Relaxed structures from a DFT study of interstitial H near the interface of pseudomorphic Si on Si0.75Ge0.25(001)

They can include metastable forms and reference structures, such as a clean host or a free molecule. Learned potentials proposed many of the starting structures, and made any amorphous part.

A periodic cell (Ge60HSi420, charge +1), relaxed in HSE06:
481
Lattice="12.287 12.287 0 -12.287 12.287 0 0 0 32.6992" pbc="T T T"
Si -0.616 1.872 0.691
Ge -1.847 5.526 0.713
Si 1.847 6.746 0.707
Si -6.767 8 0.705
Si 5.519 8 0.705
Ge -3.082 9.22 0.712
Ge 9.204 9.22 0.712
Ge 0.636 10.404 0.689
Si -7.977 11.673 0.714
Si 4.309 11.673 0.714
Si -4.299 12.891 0.685
Si 7.988 12.891 0.685
Si -0.616 14.159 0.69
Si -9.221 15.347 0.71
Si 3.065 15.347 0.709
Si -5.546 16.615 0.687
Si 6.741 16.615 0.687
Ge -1.848 17.813 0.712
Si 1.847 19.033 0.707
Ge 0.636 22.691 0.689
Si 2.428 4.895 2.049
Si -6.124 6.167 2.042
Si 6.163 6.167 2.042
Si 2.427 17.182 2.048
Ge 0.013 0.026 2.077
Si -1.216 3.667 2.095
Si -2.445 7.378 2.11
Si 1.243 8.557 2.098
Si -7.385 9.829 2.076
Si 4.902 9.829 2.076
Si -3.738 11.082 2.077
Si 8.549 11.082 2.076
Ge 0.013 12.313 2.076
Si -8.593 13.514 2.069
Si 3.693 13.514 2.068
Ge -4.909 14.753 2.071
Ge 7.377 14.753 2.071
Si -1.216 15.954 2.094
Si -2.446 19.664 2.11
Si 1.243 20.844 2.098
Si 0.608 4.317 3.439
Ge 4.287 5.549 3.417
Si -4.303 6.775 3.415
Si -9.219 9.222 3.446
Si 3.068 9.222 3.446
Si -5.556 10.45 3.441
Si 6.731 10.451 3.441
Si -10.404 12.904 3.447
Si 1.883 12.904 3.447
Si -6.767 14.1 3.441
Si 5.519 14.1 3.44
Si 0.607 16.603 3.438
Ge 4.287 17.836 3.417
Si -4.303 19.061 3.416
Si -3.038 3.058 3.456
Si -0.598 7.968 3.457
Ge -1.886 11.677 3.478
Ge 10.401 11.677 3.478
Si -3.038 15.345 3.457
Si -0.598 20.254 3.456
Ge 1.221 2.459 4.84
Ge -3.675 4.926 4.823
Si 0.005 6.135 4.827
Si 3.644 7.389 4.811
Si -4.924 8.597 4.758
Si 7.363 8.597 4.757
Si -1.211 9.8 4.798
Si -9.796 11.078 4.794
Si 2.491 11.078 4.794
Si -6.142 12.291 4.81
Si 6.144 12.291 4.809
Ge 1.219 14.746 4.839
Ge -7.373 15.947 4.848
Ge 4.913 15.947 4.847
Ge -3.675 17.211 4.824
Si 0.004 18.421 4.827
Si 3.643 19.676 4.811
Si -1.212 22.086 4.798
Si -2.478 13.545 4.866
Si 9.809 13.545 4.866
Si -0.648 1.846 6.233
Si 3.058 3.079 6.248
Si -1.807 5.517 6.213
Si 1.839 6.746 6.186
Ge -6.757 7.957 6.165
Ge 5.531 7.959 6.164
Ge -3.067 9.164 6.164
Ge 0.626 10.466 6.184
Si -7.986 11.727 6.162
Si 4.3 11.727 6.162
Si -4.328 12.937 6.185
Si 7.958 12.938 6.184
Si -0.647 14.131 6.234
Si 3.056 15.367 6.246
Si -5.517 16.579 6.226
Si 6.769 16.58 6.224
Si -1.807 17.802 6.214
Si 1.839 19.032 6.185
Ge -3.068 21.451 6.163
Ge 0.626 22.753 6.183
Si 1.22 8.578 7.534
Si 1.219 20.865 7.532
Si -0.001 0.032 7.595
Si -1.228 3.688 7.59
Si 2.452 4.926 7.575
Si -2.475 7.315 7.571
Ge -7.359 9.879 7.55
Ge 4.926 9.879 7.55
Ge -3.668 11.08 7.565
Ge 8.617 11.08 7.564
Si -0.002 12.318 7.597
Si -8.597 13.526 7.572
Si 3.686 13.527 7.57
Si -4.916 14.751 7.574
Si 7.368 14.752 7.571
Si -1.228 15.973 7.593
Si 2.45 17.211 7.575
Si -6.149 18.396 7.575
Si 6.136 18.395 7.577
Si -2.476 19.601 7.571
Si 0.619 4.311 8.941
Si 4.303 5.499 8.928
Si -4.311 6.71 8.917
Ge -0.626 7.991 8.946
Ge 3.033 9.232 8.944
Si -5.513 10.453 8.944
Si 6.773 10.454 8.944
Si -10.438 12.928 8.931
Si 1.849 12.926 8.933
Si -6.76 14.161 8.924
Si 5.522 14.165 8.918
Si -3.077 15.346 8.942
Si 9.207 15.35 8.936
Si 0.619 16.593 8.944
Si 4.3 17.782 8.93
Si -4.31 18.996 8.917
Ge -0.625 20.277 8.944
Ge 3.033 21.518 8.941
Si -1.815 11.685 8.969
Si 10.471 11.687 8.965
Si 1.267 2.483 10.286
Si -3.725 4.89 10.287
Si 0.027 6.135 10.318
Ge 3.693 7.338 10.342
Ge -4.903 8.583 10.311
Ge 7.382 8.582 10.31
Si -1.234 9.855 10.347
Si -9.89 11.093 10.303
Si 2.395 11.091 10.308
Ge -6.111 12.316 10.311
Ge 6.164 12.319 10.303
Si -2.465 13.512 10.303
Si 9.817 13.515 10.295
Si 1.265 14.765 10.293
Si -7.371 15.973 10.31
Si 4.909 15.968 10.316
Si -3.724 17.176 10.289
Si 0.026 18.42 10.317
Ge 3.693 19.624 10.339
Si -1.235 22.143 10.342
Ge -0.592 1.825 11.659
Si 3.075 3.1 11.672
Ge -1.873 5.565 11.658
Si 1.825 6.739 11.718
Si -6.738 7.945 11.72
Si 5.55 7.946 11.722
Si -3.066 9.248 11.706
Si 9.222 9.249 11.702
Si 0.611 10.44 11.695
Ge -8.029 11.689 11.685
Ge 4.256 11.689 11.688
Si -4.26 12.923 11.716
Si 8.014 12.933 11.699
Ge -0.588 14.1 11.671
Si 3.072 15.372 11.685
Si -5.538 16.585 11.68
Si 6.746 16.586 11.676
Ge -1.871 17.848 11.66
Si 1.827 19.019 11.715
Si 0.611 22.73 11.687
Si 1.25 8.607 13.04
Si 8.585 11.082 13.047
Si -8.631 13.56 13.043
Si -4.895 14.766 13.043
Si 7.385 14.769 13.039
Si 1.251 20.894 13.027
Ge -1.231 3.699 13.091
Si 2.472 4.917 13.064
Si -2.501 7.41 13.057
Ge -7.359 9.804 13.1
Ge 4.921 9.803 13.1
Si -3.678 11.075 13.071
Si 0.009 12.245 13.081
Si 3.64 13.541 13.065
Ge -1.231 15.98 13.094
Si 2.47 17.198 13.066
Si -6.136 18.407 13.076
Si 6.152 18.407 13.075
Si -2.505 19.694 13.057
Si 0.007 24.542 13.063
Si 0.652 4.311 14.425
Si 4.303 5.532 14.436
Si -4.31 6.768 14.434
Ge -0.627 8.025 14.418
Si -1.838 11.663 14.427
Si 10.42 11.699 14.385
Si -10.442 12.907 14.389
Si 1.843 12.863 14.426
Ge -6.759 14.139 14.435
Ge 5.525 14.136 14.432
Si -3.111 15.389 14.448
Si 9.17 15.402 14.44
Si 0.655 16.581 14.43
Si 4.303 17.814 14.434
Si -4.309 19.052 14.438
Ge -0.617 20.304 14.409
Si 3.044 9.19 14.462
Si -5.492 10.456 14.462
Si 6.791 10.457 14.459
Si 3.041 21.469 14.452
Si -9.785 11.089 15.739
Ge 1.244 2.458 15.815
Si -3.699 4.941 15.808
Ge 0.019 6.137 15.829
Si 3.691 7.363 15.807
Si -4.901 8.605 15.803
Si 7.377 8.602 15.802
Si -1.24 9.866 15.826
Si 2.452 11.042 15.802
Si -6.143 12.267 15.822
Si 6.136 12.265 15.822
Ge -2.48 13.519 15.811
Ge 9.793 13.533 15.806
Ge 1.24 14.723 15.82
Si -7.369 16.008 15.821
Si 4.919 16.002 15.823
Si -3.701 17.22 15.807
Ge 0.006 18.41 15.832
Si 3.705 19.651 15.808
Si -1.311 22.162 15.758
Si 0.506 23.059 16.935
Si -0.64 1.895 17.191
Si -1.871 5.533 17.183
Si 1.882 6.766 17.2
Si -6.742 7.986 17.158
Si 5.533 7.989 17.158
Si -3.072 9.22 17.172
Si 9.202 9.22 17.179
Si 0.612 10.454 17.169
Si -7.99 11.673 17.171
Si 4.292 11.65 17.162
Si -4.335 12.89 17.199
Si 7.944 12.892 17.195
Si -0.624 14.128 17.208
Si 3.117 15.335 17.189
Si -9.18 15.378 17.192
Si -5.529 16.601 17.172
Si 6.76 16.601 17.17
Si -1.872 17.791 17.19
Si 1.914 18.954 17.18
H 0.907 21.771 17.788
Si -1.247 3.716 18.549
Si 2.468 4.919 18.546
Si -6.137 6.149 18.528
Si 6.143 6.152 18.524
Si -2.459 7.382 18.529
Si 1.234 8.611 18.527
Si -7.362 9.823 18.512
Si 4.911 9.819 18.522
Si -3.693 11.052 18.535
Si 8.581 11.055 18.535
Si -0.001 12.282 18.539
Si -8.586 13.522 18.525
Si 3.701 13.489 18.531
Si -4.922 14.752 18.527
Si 7.363 14.752 18.529
Si -1.24 15.966 18.548
Si -2.464 19.651 18.518
Si -0.029 0.081 18.565
Si 2.487 17.141 18.564
Si 1.34 20.583 18.762
Si 0.615 4.308 19.885
Si 4.309 5.534 19.89
Si -4.298 6.762 19.883
Si -0.61 7.987 19.877
Si -9.147 9.219 19.943
Si 3.072 9.218 19.883
Si -5.532 10.44 19.886
Si 6.746 10.436 19.887
Si -1.846 11.666 19.885
Si 10.425 11.664 19.885
Si -10.426 12.912 19.882
Si 1.847 12.897 19.882
Si -6.753 14.132 19.889
Si 5.532 14.124 19.887
Si -3.082 15.351 19.891
Si 9.204 15.356 19.889
Si 0.612 16.572 19.892
Si 4.322 17.807 19.895
Si -4.305 19.049 19.884
Si -0.661 20.228 19.939
Si 1.228 2.462 21.237
Si -3.689 4.916 21.237
Si 0.002 6.148 21.236
Si 3.686 7.375 21.236
Si -4.915 8.598 21.239
Si 7.368 8.599 21.238
Si -1.228 9.825 21.233
Si -9.834 11.068 21.248
Si 2.461 11.058 21.236
Si -6.141 12.286 21.235
Si 6.145 12.283 21.238
Si -2.461 13.508 21.237
Si 9.825 13.513 21.239
Si 1.23 14.732 21.241
Si -7.371 15.975 21.238
Si 4.922 15.963 21.245
Si -3.691 17.2 21.234
Si -1.227 22.12 21.246
Si 0 18.392 21.272
Si 3.71 19.632 21.271
Si -0.615 1.841 22.585
Si 3.072 3.075 22.587
Si -1.842 5.529 22.584
Si 1.844 6.761 22.587
Si -6.739 7.981 22.61
Si 5.527 7.986 22.59
Si -3.07 9.213 22.587
Si 9.211 9.212 22.59
Si 0.615 10.442 22.585
Si -7.982 11.677 22.59
Si 4.3 11.674 22.588
Si -4.3 12.895 22.59
Si 7.986 12.894 22.591
Si -0.618 14.122 22.588
Si 3.071 15.357 22.588
Si -5.53 16.586 22.59
Si 6.763 16.582 22.594
Si -1.857 17.798 22.604
Si 1.845 19.04 22.603
Si 0.615 22.73 22.597
Si -0.002 0.003 23.942
Si -1.229 3.686 23.936
Si 2.455 4.917 23.937
Si 6.142 6.142 23.938
Si -2.457 7.369 23.937
Si 1.228 8.602 23.938
Si -7.372 9.83 23.941
Si 4.915 9.831 23.938
Si -3.685 11.055 23.94
Si 8.602 11.056 23.943
Si -0.001 12.282 23.939
Si -8.603 13.519 23.938
Si 3.686 13.515 23.939
Si -4.914 14.74 23.937
Si 7.376 14.739 23.941
Si -1.231 15.959 23.948
Si 2.459 17.194 23.947
Si -2.458 19.655 23.94
Si 1.229 20.887 23.946
Si 6.151 18.42 23.951
Si -3.069 3.068 25.29
Si 0.614 4.301 25.288
Si 4.299 5.528 25.287
Si -4.293 6.753 25.295
Si -0.615 7.986 25.288
Si -9.214 9.217 25.291
Si 3.071 9.217 25.286
Si -5.528 10.442 25.291
Si 6.756 10.441 25.29
Si -1.843 11.671 25.292
Si 10.444 11.672 25.294
Si -10.444 12.904 25.289
Si 1.841 12.902 25.288
Si -6.758 14.129 25.287
Si 5.529 14.127 25.288
Si -3.076 15.35 25.295
Si 0.612 16.585 25.293
Si 4.302 17.812 25.293
Si -4.302 19.042 25.289
Si -0.617 20.271 25.293
Si 1.228 2.461 26.64
Si -3.685 4.907 26.643
Si -0.002 6.143 26.64
Si 3.684 7.373 26.633
Si -4.913 8.598 26.639
Si 7.373 8.598 26.638
Si -1.229 9.828 26.64
Si -9.83 11.061 26.639
Si 2.458 11.06 26.637
Si -6.146 12.286 26.638
Si 6.142 12.285 26.639
Si -2.458 13.511 26.646
Si 9.831 13.516 26.645
Si 1.229 14.743 26.642
Si -7.373 15.972 26.636
Si 4.916 15.968 26.64
Si -3.689 17.197 26.639
Si -0.002 18.428 26.642
Si 3.686 19.658 26.637
Si -1.228 22.116 26.642
Si -0.612 1.846 27.993
Si 3.074 3.074 27.988
Si -1.844 5.524 27.991
Si 1.844 6.76 27.986
Si -6.757 7.982 27.984
Si 5.528 7.982 27.982
Si -3.072 9.216 27.991
Si 9.214 9.216 27.991
Si 0.617 10.445 27.986
Si -7.988 11.674 27.991
Si 4.298 11.673 27.99
Si -4.305 12.899 27.991
Si 7.983 12.9 27.99
Si -0.613 14.132 27.994
Si 3.074 15.358 27.99
Si -5.534 16.584 27.989
Si 6.756 16.582 27.991
Si -1.847 17.811 27.989
Si 1.844 19.047 27.988
Si 0.617 22.732 27.989
Si -1.228 3.686 29.349
Si 2.459 4.919 29.336
Si 6.134 6.14 29.335
Si -2.463 7.367 29.334
Si 1.232 8.604 29.336
Si -7.369 9.825 29.331
Si 4.917 9.825 29.33
Si -3.688 11.059 29.342
Si 8.6 11.061 29.341
Si -12.281 12.288 29.338
Si 0.005 12.287 29.337
Si -8.601 13.52 29.342
Si 3.686 13.518 29.343
Si -4.921 14.741 29.342
Si 7.367 14.74 29.343
Si -1.23 15.973 29.347
Si 2.46 17.204 29.337
Si 6.135 18.426 29.337
Si -2.464 19.655 29.335
Si 1.233 20.89 29.338
Si 0.623 4.304 30.69
Si 4.295 5.531 30.696
Si -4.312 6.758 30.682
Si -0.616 7.981 30.675
Si -9.204 9.21 30.687
Si 3.082 9.21 30.686
Si -5.535 10.445 30.687
Si 6.752 10.445 30.686
Si -1.839 11.68 30.684
Si 10.448 11.681 30.684
Si -10.441 12.902 30.693
Si 1.845 12.901 30.692
Si -6.763 14.131 30.701
Si 5.525 14.13 30.701
Si -3.079 15.354 30.691
Si 9.209 15.354 30.692
Si 0.622 16.591 30.689
Si 4.295 17.817 30.697
Si -4.313 19.045 30.681
Si -0.616 20.268 30.675
Si 1.232 2.46 32.043
Si -3.714 4.911 32.025
Si 0.02 6.155 32.032
Si -4.946 8.593 32.029
Si 7.341 8.594 32.029
Si -1.232 9.825 32.007
Si -9.789 11.062 32.027
Si 2.498 11.062 32.027
Si -6.144 12.284 32.046
Si 6.143 12.283 32.046
Si -2.454 13.516 32.047
Si 9.833 13.516 32.047
Si 1.231 14.747 32.042
Si -3.715 17.199 32.024
Si 0.02 18.441 32.032
Si -1.232 22.112 32.007
Si 3.683 7.372 32.054
Si -7.386 15.975 32.052
Si 4.901 15.974 32.052
Si 3.684 19.659 32.055

A periodic cell (Ge60HSi420, net moment 1 μB), relaxed in HSE06:
481
Lattice="12.287 12.287 0 -12.287 12.287 0 0 0 32.6992" pbc="T T T"
Si -0.615 1.872 0.691
Ge -1.847 5.526 0.713
Si 1.847 6.746 0.707
Si -6.768 7.999 0.705
Si 5.52 8 0.704
Ge -3.083 9.22 0.712
Ge 9.205 9.22 0.711
Ge 0.636 10.404 0.689
Si -7.978 11.672 0.714
Si 4.31 11.672 0.713
Si -4.299 12.891 0.684
Si 7.988 12.891 0.684
Si -0.616 14.159 0.69
Si -9.221 15.347 0.71
Si 3.065 15.347 0.709
Si -5.546 16.615 0.687
Si 6.741 16.615 0.687
Ge -1.848 17.813 0.712
Si 1.847 19.033 0.706
Ge 0.636 22.691 0.689
Si 2.428 4.895 2.049
Si -6.125 6.167 2.043
Si 6.163 6.167 2.042
Si 2.427 17.182 2.048
Ge 0.014 0.026 2.077
Si -1.216 3.667 2.095
Si -2.445 7.378 2.11
Si 1.243 8.557 2.098
Si -7.385 9.829 2.077
Si 4.902 9.83 2.076
Si -3.739 11.082 2.077
Si 8.549 11.082 2.076
Ge 0.013 12.313 2.076
Si -8.593 13.514 2.07
Si 3.693 13.514 2.068
Ge -4.91 14.753 2.071
Ge 7.377 14.754 2.071
Si -1.217 15.954 2.093
Si -2.445 19.665 2.109
Si 1.243 20.844 2.098
Si 0.608 4.317 3.44
Ge 4.287 5.55 3.418
Si -4.304 6.776 3.416
Si -9.219 9.223 3.447
Si 3.068 9.223 3.446
Si -5.556 10.451 3.442
Si 6.731 10.452 3.44
Si -10.404 12.905 3.448
Si 1.882 12.905 3.447
Si -6.768 14.1 3.442
Si 5.519 14.101 3.441
Si 0.606 16.605 3.438
Ge 4.286 17.837 3.417
Si -4.303 19.062 3.416
Si -3.039 3.06 3.457
Si -0.598 7.969 3.457
Ge -1.887 11.678 3.478
Ge 10.4 11.678 3.478
Si -3.038 15.346 3.457
Si -0.599 20.256 3.457
Ge 1.22 2.46 4.841
Ge -3.676 4.927 4.824
Si 0.004 6.137 4.827
Si 3.644 7.391 4.811
Si -4.925 8.598 4.76
Si 7.363 8.599 4.757
Si -1.212 9.801 4.799
Si -9.797 11.079 4.795
Si 2.49 11.079 4.794
Si -6.143 12.292 4.811
Si 6.143 12.293 4.809
Ge 1.217 14.748 4.839
Ge -7.373 15.948 4.848
Ge 4.912 15.949 4.847
Ge -3.675 17.213 4.824
Si 0.004 18.423 4.828
Si 3.643 19.677 4.812
Si -1.212 22.088 4.799
Si -2.478 13.546 4.867
Si 9.808 13.546 4.866
Si -0.649 1.847 6.234
Si 3.058 3.081 6.249
Si -1.809 5.52 6.213
Si 1.838 6.749 6.186
Ge -6.758 7.96 6.167
Ge 5.531 7.962 6.164
Ge -3.068 9.167 6.165
Ge 0.625 10.468 6.185
Si -7.987 11.729 6.164
Si 4.299 11.73 6.162
Si -4.328 12.939 6.186
Si 7.957 12.94 6.185
Si -0.649 14.134 6.236
Si 3.053 15.37 6.246
Si -5.517 16.581 6.226
Si 6.767 16.583 6.225
Si -1.807 17.805 6.216
Si 1.837 19.035 6.187
Ge -3.068 21.453 6.165
Ge 0.625 22.755 6.185
Si 1.219 8.581 7.535
Si 1.218 20.867 7.535
Si -0.002 0.035 7.597
Si -1.23 3.691 7.591
Si 2.452 4.928 7.575
Si -2.477 7.317 7.573
Ge -7.361 9.881 7.553
Ge 4.926 9.882 7.551
Ge -3.669 11.082 7.568
Ge 8.617 11.083 7.565
Si -0.003 12.321 7.598
Si -8.598 13.528 7.574
Si 3.683 13.53 7.568
Si -4.916 14.753 7.575
Si 7.367 14.755 7.572
Si -1.228 15.975 7.595
Si 2.449 17.214 7.577
Si -6.148 18.401 7.574
Si 6.135 18.397 7.579
Si -2.475 19.603 7.573
Si 0.618 4.314 8.942
Si 4.304 5.505 8.926
Si -4.313 6.713 8.92
Ge -0.627 7.993 8.947
Ge 3.032 9.235 8.944
Si -5.515 10.456 8.947
Si 6.771 10.457 8.945
Si -10.439 12.93 8.933
Si 1.847 12.93 8.935
Si -6.76 14.165 8.925
Si 5.517 14.17 8.916
Si -3.078 15.35 8.944
Si 9.206 15.354 8.937
Si 0.618 16.597 8.947
Si 4.298 17.786 8.933
Si -4.31 18.999 8.919
Ge -0.626 20.28 8.949
Ge 3.031 21.521 8.946
Si -1.816 11.688 8.971
Si 10.47 11.69 8.968
Si 1.265 2.487 10.287
Si -3.727 4.893 10.289
Si 0.025 6.137 10.32
Ge 3.693 7.342 10.342
Ge -4.907 8.586 10.315
Ge 7.382 8.585 10.311
Si -1.236 9.858 10.348
Si -9.892 11.096 10.308
Si 2.394 11.095 10.309
Ge -6.114 12.32 10.314
Ge 6.159 12.325 10.299
Si -2.466 13.515 10.306
Si 9.816 13.52 10.296
Si 1.264 14.768 10.296
Si -7.37 15.981 10.307
Si 4.906 15.972 10.317
Si -3.723 17.18 10.292
Si 0.026 18.423 10.322
Ge 3.69 19.627 10.344
Si -1.235 22.147 10.346
Ge -0.593 1.824 11.662
Si 3.077 3.109 11.666
Ge -1.875 5.566 11.661
Si 1.824 6.743 11.718
Si 5.55 7.949 11.723
Si -6.743 7.951 11.726
Si -3.068 9.252 11.708
Si 9.22 9.254 11.705
Si 0.61 10.443 11.695
Ge -8.031 11.695 11.69
Ge 4.255 11.691 11.689
Si -4.262 12.926 11.718
Si 8.007 12.939 11.693
Ge -0.589 14.104 11.674
Si 3.07 15.376 11.688
Si -5.537 16.588 11.681
Si 6.743 16.591 11.678
Ge -1.871 17.853 11.665
Si 1.824 19.025 11.723
Si 0.609 22.734 11.693
Si 1.248 8.61 13.04
Si 8.58 11.094 13.04
Si -8.636 13.574 13.038
Si -4.897 14.769 13.046
Si 7.384 14.772 13.039
Si 1.248 20.897 13.038
Ge -1.232 3.7 13.094
Si 2.471 4.921 13.063
Si -2.504 7.412 13.059
Ge -7.369 9.808 13.107
Ge 4.921 9.806 13.102
Si -3.682 11.078 13.075
Si 0.008 12.248 13.082
Si 3.64 13.544 13.067
Ge -1.229 15.984 13.099
Si 2.469 17.201 13.072
Si -6.134 18.41 13.078
Si 6.147 18.41 13.078
Si -2.5 19.702 13.062
Si 0.005 24.546 13.07
Si 0.653 4.312 14.428
Si 4.303 5.534 14.436
Si -4.314 6.772 14.437
Ge -0.629 8.029 14.418
Si -1.84 11.667 14.429
Si 10.413 11.697 14.383
Si -10.437 12.911 14.387
Si 1.843 12.864 14.429
Ge -6.762 14.141 14.434
Ge 5.525 14.136 14.434
Si 9.168 15.402 14.443
Si 0.656 16.585 14.438
Si 4.301 17.817 14.441
Si -4.307 19.056 14.44
Ge -0.62 20.313 14.423
Si 3.044 9.191 14.462
Si -5.497 10.459 14.464
Si 6.793 10.459 14.457
Si -3.111 15.392 14.45
Si 3.036 21.478 14.466
Si -9.805 11.104 15.738
Ge 1.24 2.457 15.814
Si -3.702 4.945 15.808
Ge 0.017 6.14 15.829
Si 3.693 7.364 15.807
Si -4.909 8.608 15.806
Si 7.383 8.607 15.804
Si -1.243 9.868 15.827
Si 2.453 11.042 15.803
Si -6.151 12.269 15.825
Si 6.139 12.265 15.823
Ge -2.482 13.521 15.813
Ge 9.798 13.534 15.805
Ge 1.243 14.722 15.824
Si -7.37 16.009 15.822
Si 4.917 16 15.826
Si -3.697 17.224 15.81
Ge 0.017 18.416 15.839
Si 3.694 19.652 15.815
Si -1.305 22.185 15.758
Si 0.494 23.095 16.916
Si -0.644 1.908 17.197
Si -1.878 5.548 17.183
Si 1.882 6.767 17.2
Si -6.75 7.988 17.162
Si 5.538 7.986 17.156
Si -3.078 9.227 17.171
Si 9.215 9.221 17.174
Si 0.612 10.454 17.17
Si 4.297 11.642 17.163
Si -8.002 11.667 17.168
Si -4.34 12.891 17.198
Si 7.949 12.892 17.194
Si -0.623 14.129 17.21
Si 3.122 15.321 17.197
Si -9.183 15.377 17.19
Si -5.527 16.602 17.171
Si 6.759 16.602 17.172
Si -1.866 17.796 17.191
Si 1.918 18.946 17.201
H 0.92 21.804 17.83
Si -0.033 0.095 18.541
Si -1.253 3.732 18.543
Si 2.468 4.918 18.544
Si -6.141 6.149 18.529
Si 6.147 6.151 18.525
Si -2.464 7.392 18.528
Si 1.234 8.611 18.527
Si -7.376 9.823 18.518
Si 4.917 9.814 18.522
Si -3.698 11.055 18.537
Si 8.589 11.054 18.532
Si -0.001 12.282 18.54
Si -8.592 13.518 18.523
Si 3.707 13.477 18.532
Si -4.924 14.752 18.528
Si 7.364 14.752 18.527
Si -1.237 15.967 18.55
Si -2.453 19.657 18.523
Si 2.49 17.132 18.558
Si 1.354 20.546 18.784
Si 0.613 4.309 19.882
Si 4.311 5.532 19.888
Si -4.301 6.762 19.883
Si -0.611 7.988 19.876
Si -9.151 9.193 19.95
Si 3.075 9.216 19.882
Si -5.538 10.435 19.884
Si 6.753 10.434 19.884
Si -1.848 11.665 19.884
Si 10.438 11.665 19.877
Si -10.437 12.906 19.874
Si 1.849 12.894 19.883
Si -6.758 14.129 19.885
Si 5.535 14.121 19.887
Si -3.081 15.351 19.89
Si 9.206 15.358 19.886
Si 0.615 16.573 19.892
Si 4.317 17.806 19.896
Si -4.297 19.047 19.881
Si -0.641 20.212 19.942
Si 1.227 2.459 21.228
Si -3.689 4.915 21.234
Si 0.002 6.148 21.234
Si 3.688 7.373 21.235
Si -4.917 8.596 21.241
Si 7.374 8.596 21.236
Si -1.228 9.825 21.234
Si -9.832 11.059 21.233
Si 2.463 11.055 21.236
Si -6.145 12.283 21.233
Si 6.149 12.279 21.236
Si -2.462 13.507 21.237
Si 9.828 13.51 21.231
Si 1.229 14.731 21.239
Si -7.372 15.972 21.236
Si 4.924 15.962 21.243
Si -3.689 17.198 21.236
Si -1.222 22.112 21.231
Si -0.006 18.389 21.275
Si 3.718 19.633 21.276
Si -0.614 1.838 22.579
Si 3.069 3.072 22.582
Si -1.842 5.527 22.582
Si 1.845 6.758 22.585
Si -6.733 7.968 22.618
Si 5.531 7.984 22.587
Si -3.07 9.21 22.586
Si 0.616 10.44 22.584
Si -7.987 11.67 22.584
Si 4.304 11.672 22.586
Si -4.302 12.892 22.587
Si 7.991 12.891 22.587
Si -0.617 14.119 22.588
Si 3.072 15.356 22.587
Si -5.529 16.583 22.587
Si 6.765 16.579 22.593
Si -1.854 17.784 22.611
Si 1.847 19.036 22.597
Si -3.067 21.495 22.583
Si 0.616 22.725 22.586
Si -1.227 3.682 23.932
Si 2.456 4.913 23.934
Si -2.456 7.366 23.936
Si 1.23 8.599 23.937
Si -7.37 9.825 23.938
Si 4.918 9.828 23.935
Si -3.685 11.052 23.939
Si 8.607 11.05 23.938
Si -0.001 12.279 23.938
Si -8.603 13.514 23.933
Si 3.687 13.513 23.936
Si -4.915 14.737 23.936
Si 7.378 14.735 23.938
Si 2.459 17.194 23.945
Si -6.144 18.427 23.936
Si -2.456 19.65 23.937
Si 1.23 20.882 23.939
Si 0 24.571 23.933
Si -6.127 6.126 23.959
Si -1.234 15.949 23.954
Si 0.614 4.298 25.285
Si 4.3 5.526 25.284
Si -4.287 6.746 25.299
Si -0.614 7.982 25.287
Si -9.214 9.213 25.286
Si 3.073 9.215 25.284
Si -5.529 10.439 25.289
Si 6.76 10.439 25.286
Si -1.843 11.667 25.291
Si 10.447 11.669 25.289
Si -10.445 12.9 25.284
Si 1.843 12.9 25.286
Si -6.759 14.125 25.284
Si 5.531 14.125 25.286
Si -3.077 15.342 25.298
Si 9.22 15.351 25.288
Si 0.613 16.58 25.292
Si 4.304 17.808 25.293
Si -4.299 19.039 25.286
Si -0.614 20.268 25.288
Si 1.229 2.457 26.636
Si -3.68 4.902 26.645
Si 0 6.14 26.638
Si 3.686 7.37 26.631
Si -4.911 8.595 26.637
Si 7.375 8.595 26.636
Si -1.228 9.825 26.639
Si -9.829 11.058 26.634
Si 2.459 11.058 26.635
Si -6.146 12.283 26.637
Si 6.144 12.282 26.636
Si -2.46 13.505 26.649
Si 9.833 13.512 26.641
Si 1.23 14.74 26.642
Si -7.373 15.969 26.633
Si 4.917 15.965 26.639
Si -3.689 17.193 26.638
Si -0.001 18.426 26.639
Si 3.687 19.656 26.634
Si -1.227 22.112 26.638
Si -0.61 1.843 27.991
Si -1.84 5.52 27.992
Si 1.845 6.758 27.984
Si -6.757 7.98 27.982
Si 5.529 7.981 27.98
Si -3.072 9.213 27.99
Si 9.216 9.214 27.988
Si 0.617 10.442 27.985
Si -7.989 11.671 27.988
Si 4.3 11.671 27.988
Si -4.307 12.894 27.992
Si 7.984 12.898 27.987
Si -0.613 14.129 27.993
Si -9.213 15.358 27.986
Si 3.075 15.355 27.989
Si -5.534 16.581 27.988
Si 6.757 16.579 27.991
Si -1.846 17.809 27.987
Si 1.845 19.044 27.986
Si 0.618 22.729 27.985
Si -1.225 3.683 29.349
Si 2.46 4.916 29.334
Si 6.135 6.138 29.334
Si -2.462 7.365 29.334
Si 1.233 8.601 29.335
Si -7.369 9.823 29.329
Si 4.918 9.823 29.329
Si -3.688 11.056 29.343
Si 8.601 11.058 29.339
Si -12.28 12.286 29.336
Si 0.006 12.285 29.337
Si -8.601 13.517 29.34
Si 3.688 13.515 29.342
Si -4.921 14.738 29.341
Si 7.368 14.737 29.342
Si -1.229 15.971 29.346
Si 2.46 17.202 29.335
Si 6.136 18.424 29.335
Si -2.463 19.653 29.332
Si 1.234 20.888 29.336
Si 0.625 4.302 30.69
Si 4.295 5.529 30.695
Si -4.311 6.756 30.681
Si -0.615 7.98 30.674
Si -9.204 9.208 30.686
Si 3.083 9.208 30.685
Si -5.535 10.442 30.687
Si 6.753 10.444 30.684
Si -1.839 11.679 30.683
Si 10.449 11.679 30.682
Si -10.441 12.901 30.691
Si 1.846 12.9 30.692
Si -6.763 14.13 30.7
Si 5.526 14.129 30.7
Si -3.079 15.353 30.69
Si 9.21 15.352 30.691
Si 0.622 16.59 30.688
Si 4.296 17.816 30.696
Si -4.312 19.044 30.679
Si -0.616 20.267 30.673
Si 1.233 2.459 32.043
Si -3.714 4.91 32.025
Si 0.021 6.153 32.032
Si -4.946 8.592 32.029
Si 7.341 8.593 32.028
Si -1.232 9.824 32.007
Si -9.788 11.061 32.026
Si 2.498 11.06 32.027
Si -6.145 12.282 32.045
Si 6.143 12.282 32.046
Si -2.454 13.515 32.046
Si 9.834 13.515 32.047
Si 1.232 14.746 32.041
Si -3.715 17.198 32.023
Si 0.02 18.44 32.031
Si -1.232 22.111 32.006
Si 3.684 7.371 32.054
Si -7.386 15.974 32.051
Si 4.902 15.973 32.051
Si 3.684 19.658 32.054
